Relaxed structures from a DFT study of these cases:
- bulk wurtzite Al0.67Sc0.33N; ordered alloy with zigzag chains of the rarer cation, stress-free
- bulk cubic perovskite SrIrO3; stress-free
- a shorted capacitor of wurtzite Al0.67Sc0.33N (0001) between SrO-ended SrIrO3(001) electrodes; 8 cation planes thick, ordered alloy with zigzag chains of the rarer cation, cubic perovskite SrIrO3 strained to fit the film, single domain

They can include metastable forms, forms that only their symmetry keeps from distorting, and reference structures, such as a clean host or a free molecule. Many lattices were held, and may come from another functional. Learned potentials proposed many of the starting structures, and made any amorphous part.

An electrode's bulk crystal (SrIrO3), relaxed in r2SCAN+rVV10 with the lattice free:
{"group": "Pm-3m", "cell": {"a": 3.96}, "sites": [["Ir", "1b", 0.5, 0.5, 0.5], ["O", "3c", 0, 0.5, 0.5], ["Sr", "1a", 0, 0, 0]]}

A periodic stack of film and electrode (48 Al, 15 Ir, 72 N, 50 O, 24 Sc and 20 Sr atoms), relaxed in r2SCAN+rVV10 with its third lattice vector free:
229
Lattice="5.6364 0 0 -2.8182 14.7152 0 1.3231 4.7666 33.9801" pbc="T T T"
Al 5.467 0.07 0.035
Al -0.102 6.531 0.016
Al 2.737 8.393 0.083
Sc 4.191 3.003 0.217
Al 1.453 11.822 0.448
Sc -0.734 14.666 1.616
N 2.969 11.763 1.726
N 0.31 12.717 1.713
N 2.935 1.862 1.78
N -0.045 3.136 1.848
N 0.074 6.746 1.858
N 2.88 8.081 1.912
N 2.711 14.783 1.969
Sc 4.667 4.977 2.315
Sc 1.91 9.876 2.346
Al -0.937 11.516 2.449
Al 4.657 1.673 2.542
Al 1.771 3.203 2.459
N 2.609 4.908 2.463
Al 1.83 6.613 2.497
Al -0.971 8.154 2.516
N -0.15 9.819 2.481
Al 1.981 13.137 2.539
N -1.064 11.705 4.347
N 4.569 1.764 4.398
N 1.713 3.053 4.368
N 1.703 6.772 4.393
N -1.109 8 4.403
N 1.793 13.013 4.381
N 4.806 4.911 4.65
Sc 2.667 4.91 4.664
Sc -0.123 9.837 4.676
N 2.018 9.886 4.66
Al -0.031 3.224 4.947
N -0.811 14.727 4.874
Sc 2.792 14.766 4.905
Al 2.796 1.688 4.971
Al -0.046 6.606 4.974
Al 2.776 8.158 4.964
Al 2.832 11.565 4.969
Al 0.01 13.073 4.982
N 0.073 3.125 6.844
N 2.915 1.843 6.874
N 0.04 6.718 6.862
N 2.86 8.065 6.858
N 2.917 11.651 6.856
N 0.119 12.916 6.877
N 2.622 4.94 7.117
N -0.175 9.826 7.131
N 2.666 14.751 7.147
Sc 4.715 4.917 7.181
Sc 1.908 9.855 7.18
Sc -0.841 14.744 7.197
Al 4.667 1.727 7.44
Al 1.837 3.25 7.408
Al 1.816 6.624 7.398
Al -1.001 8.15 7.402
Al -0.956 11.512 7.411
Al 1.87 13.058 7.436
N 4.588 1.817 9.333
N 1.761 3.123 9.307
N 1.748 6.752 9.297
N 4.563 8.045 9.306
N -1.052 11.625 9.303
N 1.776 12.96 9.318
N 4.838 4.929 9.495
Sc 2.731 4.942 9.595
Sc -0.097 9.824 9.633
N 1.997 9.837 9.581
N -0.803 14.752 9.602
Sc 2.742 14.751 9.658
Al -0.018 6.61 9.835
Al 2.814 11.52 9.838
Al -0.002 13.055 9.835
Al 2.822 1.726 9.878
Al 5.633 3.263 9.853
Al 2.806 8.149 9.863
N 0.063 6.727 11.741
N 2.88 11.626 11.717
N 0.064 12.949 11.715
N 2.916 1.833 11.814
N 5.709 3.148 11.753
N 2.646 4.94 11.766
N 2.906 8.04 11.803
Sc 4.688 4.937 12.088
Sc 1.938 9.841 12.063
N -0.183 9.857 12.059
Sc -0.866 14.74 12.066
N 2.646 14.723 12.056
Al 1.859 3.326 12.242
Al 1.849 6.55 12.24
Al 4.685 8.141 12.331
Al -1.01 11.569 12.284
Al 1.809 13.011 12.283
Al 1.879 16.443 12.332
N 1.802 3.262 14.124
N 1.793 6.611 14.123
N -1.122 11.736 14.177
N 1.696 12.852 14.175
N 4.789 4.936 14.303
N 4.639 8.037 14.307
N 1.831 16.546 14.303
N 2.039 9.822 14.434
Sc -0.079 9.971 14.39
Sc 2.751 14.609 14.389
N -0.772 14.761 14.432
Al 2.759 8.086 14.61
Al -0.053 16.497 14.601
Al 5.702 3.383 14.717
Al 0.059 6.492 14.724
Sc 2.776 4.937 14.849
Al 2.804 11.532 14.836
Al -0.012 13.054 14.844
Al 1.884 16.392 16.338
Al 4.695 8.196 16.361
N 2.898 7.986 16.513
N -0.191 9.855 16.53
N 2.634 14.735 16.528
N 0.09 16.598 16.5
N 5.735 3.156 16.637
N 0.096 6.714 16.646
Sc 1.853 9.734 16.747
N 2.821 11.583 16.775
N 0.008 13.005 16.791
Sc -0.959 14.86 16.766
N 2.597 4.928 17.043
Al -0.965 11.396 17.336
Al 1.868 13.19 17.334
Al 1.861 3.165 17.371
Sc 4.76 4.931 17.355
Al 1.86 6.69 17.381
O 1.815 7.275 19.036
O -1.049 17.212 19
O -0.829 11.199 19.059
O 2.089 13.387 19.053
O 5.046 4.967 19.224
Sr 4.885 7.631 19.628
Sr 2.107 16.826 19.565
Sr 1.977 11.044 19.856
Sr -0.891 13.518 19.875
Sr 2.005 4.931 20.015
O 3.404 9.28 20.622
O 0.58 15.25 20.618
O 0.56 9.295 20.725
O 3.368 15.263 20.87
O 3.548 3.332 21.039
Ir 1.992 7.869 21.183
Ir 4.771 10.738 21.188
Ir 1.945 13.792 21.195
Ir -0.799 16.696 21.174
Ir 4.854 4.896 21.346
O 3.538 6.497 21.306
O 0.536 12.277 21.567
O 3.363 12.27 21.62
O 6.294 3.45 21.661
O 0.667 6.342 21.691
O 2.213 8.433 23.087
O 4.874 10.223 23.123
O 1.729 14.289 23.117
O -0.494 16.322 23.131
O 4.363 4.613 23.23
Sr 4.811 7.787 23.202
Sr 1.968 16.737 23.191
Sr 1.913 10.863 23.284
Sr -0.839 13.802 23.276
Sr 1.921 4.796 23.412
O 0.637 6.367 24.667
O 3.36 12.277 24.655
O 0.532 12.335 24.797
O 3.145 18.002 24.936
O 3.566 6.618 25.012
Ir 1.975 7.908 25.039
Ir 4.783 4.959 25.122
Ir 4.757 10.824 25.066
Ir 1.96 13.759 25.058
O 3.489 15.106 25.141
Ir -0.854 16.717 25.132
O 3.169 3.657 25.376
O 0.537 9.35 25.389
O 3.338 9.434 25.49
O 0.598 15.264 25.498
O 1.749 7.443 26.924
Sr 4.818 7.843 26.944
Sr 4.723 13.84 26.937
Sr 1.961 16.683 26.911
O 5.201 5.265 27.045
Sr 1.946 10.835 26.977
O 4.836 11.409 27.005
O 2.18 13.285 26.997
O -1.254 17.1 27.069
Sr 2.008 4.903 27.176
O 3.522 9.233 28.588
O 0.389 15.143 28.566
O 0.692 9.579 28.731
O 0.875 17.977 28.674
Ir 1.929 7.938 28.836
Ir 4.727 10.904 28.933
Ir 1.908 13.807 28.921
O 3.267 15.393 28.859
Ir 4.791 4.974 28.967
O 3.156 6.261 28.98
Ir -0.777 16.805 28.969
O 5.958 6.682 29.236
O 3.303 12.327 29.388
O 0.501 12.363 29.387
O 3.661 18.499 29.364
Sr 4.721 14.011 30.525
Sr 2.088 16.855 30.523
Sr 4.654 8.071 30.593
Sr 1.91 10.671 30.65
O 2.063 8.164 30.793
Sr 1.819 5.505 30.888
O 1.827 14.271 30.921
O 4.301 4.713 30.969
O 4.61 10.506 31.02
O -0.474 16.609 31.15
Al 4.609 4.702 32.669
Al 4.598 11.027 32.692
Sc 1.744 13.671 32.715
N 3.057 7.597 32.978
Sc -0.648 17.19 32.969
N 5.803 6.075 33.101
N 2.88 11.877 33.155
N -0.019 12.634 33.159
N 3.087 17.97 33.172
N 2.906 8.572 33.483
N 0.111 19.116 33.525
N 5.701 9.846 33.691
N 3.065 14.813 33.897
